Relaxed structures from a DFT study of gaseous MoBr2(CO)3; name: dibromotricarbonylmolybdenum

They can include metastable forms and fragments. An ion may have rearranged or come apart. Learned potentials proposed many of the starting structures.

The neutral form of MoBr2(CO)3 (2 Br, 3 C, 1 Mo and 3 O atoms, singlet), relaxed in ωB97X-D3(BJ):
9
pbc="F F F"
Mo -0.451 0.073 -0.663
Br 0.974 0.382 -2.66
Br -2.877 0.006 -0.709
C -0.702 -0.197 1.302
O -0.797 -0.35 2.425
C 0.715 -1.481 -0.285
O 1.342 -2.405 -0.081
C 0.614 1.547 0.115
O 1.18 2.426 0.557

The cation of MoBr2(CO)3 (2 Br, 3 C, 1 Mo and 3 O atoms, charge +1, doublet), relaxed in ωB97X-D3(BJ):
9
pbc="F F F"
Mo -0.055 0.136 -0.287
Br 1.916 0.393 -1.546
Br -2.333 0.624 -0.616
C 0.218 2.121 0.47
O 0.356 3.168 0.839
C -0.366 -1.752 -1.241
O -0.534 -2.726 -1.765
C 0.303 -0.745 1.574
O 0.494 -1.218 2.572

The anion of MoBr2(CO)3 (2 Br, 3 C, 1 Mo and 3 O atoms, charge -1, doublet), relaxed in ωB97X-D3(BJ):
9
pbc="F F F"
Mo -0.67 0.052 0.119
Br -2.704 -0.348 -1.364
Br -1.954 0.229 2.332
C 0.539 -1.378 0.569
O 1.247 -2.259 0.805
C 0.635 1.424 0.638
O 1.388 2.257 0.888
C 0.412 0.026 -1.534
O 1.105 -0.002 -2.453
